Relaxed structures from a DFT study of gaseous Zn(NMe2)2; name: bis(dimethylamido)zinc

They can include metastable forms and fragments. An ion may have rearranged or come apart. Learned potentials proposed many of the starting structures.

The neutral form of Zn(NMe2)2 (4 C, 12 H, 2 N and 1 Zn atoms, singlet), relaxed in ωB97X-D3(BJ):
19
pbc="F F F"
Zn -0.001 0.002 0
C -0.665 -0.547 -2.739
N 0.355 -0.349 -1.734
C 1.693 -0.449 -2.274
H -1.674 -0.47 -2.303
H -0.587 -1.546 -3.217
H -0.598 0.206 -3.552
H 1.879 0.309 -3.064
H 1.882 -1.443 -2.73
H 2.452 -0.298 -1.49
C -0.514 -0.682 2.74
N -0.353 0.345 1.735
C -0.513 1.677 2.274
H 0.227 -0.58 3.56
H -0.388 -1.687 2.306
H -1.52 -0.649 3.209
H -1.518 1.826 2.72
H 0.229 1.894 3.071
H -0.385 2.442 1.49

The cation of Zn(NMe2)2 (4 C, 12 H, 2 N and 1 Zn atoms, charge +1, doublet), relaxed in ωB97X-D3(BJ):
19
pbc="F F F"
Zn 0.008 -0.009 -0.039
C -0.352 0.278 -2.845
N 0.345 -0.365 -1.74
C 1.347 -1.33 -2.171
H -1.102 0.999 -2.483
H -0.874 -0.469 -3.469
H 0.358 0.824 -3.493
H 2.118 -0.844 -2.795
H 0.885 -2.135 -2.77
H 1.852 -1.797 -1.312
C 0.349 -0.287 2.848
N -0.35 0.37 1.767
C -1.345 1.339 2.17
H 0.835 0.471 3.49
H 1.104 -0.989 2.473
H -0.378 -0.831 3.479
H -2.086 0.856 2.832
H -0.859 2.142 2.755
H -1.856 1.777 1.304

The anion of Zn(NMe2)2 (4 C, 12 H, 2 N and 1 Zn atoms, charge -1, doublet), relaxed in ωB97X-D3(BJ):
19
pbc="F F F"
Zn 0.932 -0.857 0.364
C -0.539 -0.004 -2.023
N 0.762 -0.252 -1.468
C 1.732 -0.486 -2.496
H -1.29 0.122 -1.224
H -0.904 -0.831 -2.684
H -0.57 0.919 -2.655
H 1.861 0.396 -3.172
H 1.473 -1.344 -3.167
H 2.72 -0.708 -2.058
C -0.532 -0.623 2.964
N -0.342 -0.133 1.631
C -0.785 1.227 1.506
H -0.003 -0.016 3.743
H -0.159 -1.658 3.058
H -1.608 -0.631 3.269
H -1.881 1.343 1.696
H -0.281 1.924 2.223
H -0.586 1.612 0.491
